Relaxed crystal structures

LiYSe2 (R-3m), relaxed in r2SCANh:
{"group": "R-3m", "cell": {"a": 4.059, "c": 19.464}, "sites": [["Li", "3a", 0, 0, 0], ["Y", "3b", 0, 0, 0.5], ["Se", "6c", 0, 0, 0.2506]]}

LiYS2 (R-3m), relaxed in r2SCANh:
{"group": "R-3m", "cell": {"a": 3.906, "c": 18.509}, "sites": [["Li", "3a", 0, 0, 0], ["Y", "3b", 0, 0, 0.5], ["S", "6c", 0, 0, 0.2499]]}

LiScS2 (R-3m), relaxed in r2SCANh:
{"group": "R-3m", "cell": {"a": 3.687, "c": 18.211}, "sites": [["Li", "3a", 0, 0, 0], ["Sc", "3b", 0, 0, 0.5], ["S", "6c", 0, 0, 0.2466]]}

Li3As (Fm-3m), relaxed in r2SCANh:
{"group": "Fm-3m", "cell": {"a": 6.099}, "sites": [["Li", "4a", 0, 0, 0], ["Li", "8c", 0.25, 0.25, 0.25], ["As", "4b", 0.5, 0.5, 0.5]]}

Li3As (P63/mmc), relaxed in r2SCANh:
{"group": "P6_3/mmc", "cell": {"a": 4.348, "c": 7.761}, "sites": [["As", "2c", "1/3", "2/3", 0.25], ["Li", "2b", 0, 0, 0.25], ["Li", "4f", "1/3", "2/3", 0.5851]]}

KLi2As (R-3m), relaxed in r2SCANh:
{"group": "R-3m", "cell": {"a": 4.422, "c": 16.717}, "sites": [["As", "3a", 0, 0, 0], ["K", "3b", 0, 0, 0.5], ["Li", "6c", 0, 0, 0.3125]]}

CsLi2As (R-3m), relaxed in r2SCANh:
{"group": "R-3m", "cell": {"a": 4.488, "c": 18.861}, "sites": [["As", "3a", 0, 0, 0], ["Cs", "3b", 0, 0, 0.5], ["Li", "6c", 0, 0, 0.3207]]}

KLi2Sb (R-3m), relaxed in r2SCANh:
{"group": "R-3m", "cell": {"a": 4.753, "c": 17.125}, "sites": [["Sb", "3a", 0, 0, 0], ["K", "3b", 0, 0, 0.5], ["Li", "6c", 0, 0, 0.3099]]}

NaLi2As (Fm-3m), relaxed in r2SCANh:
{"group": "Fm-3m", "cell": {"a": 6.381}, "sites": [["Na", "4a", 0, 0, 0], ["Li", "8c", 0.25, 0.25, 0.25], ["As", "4b", 0.5, 0.5, 0.5]]}

Li2BaSi (R-3m), relaxed in r2SCANh:
{"group": "R-3m", "cell": {"a": 4.609, "c": 15.933}, "sites": [["Si", "3a", 0, 0, 0], ["Ba", "3b", 0, 0, 0.5], ["Li", "6c", 0, 0, 0.3084]]}
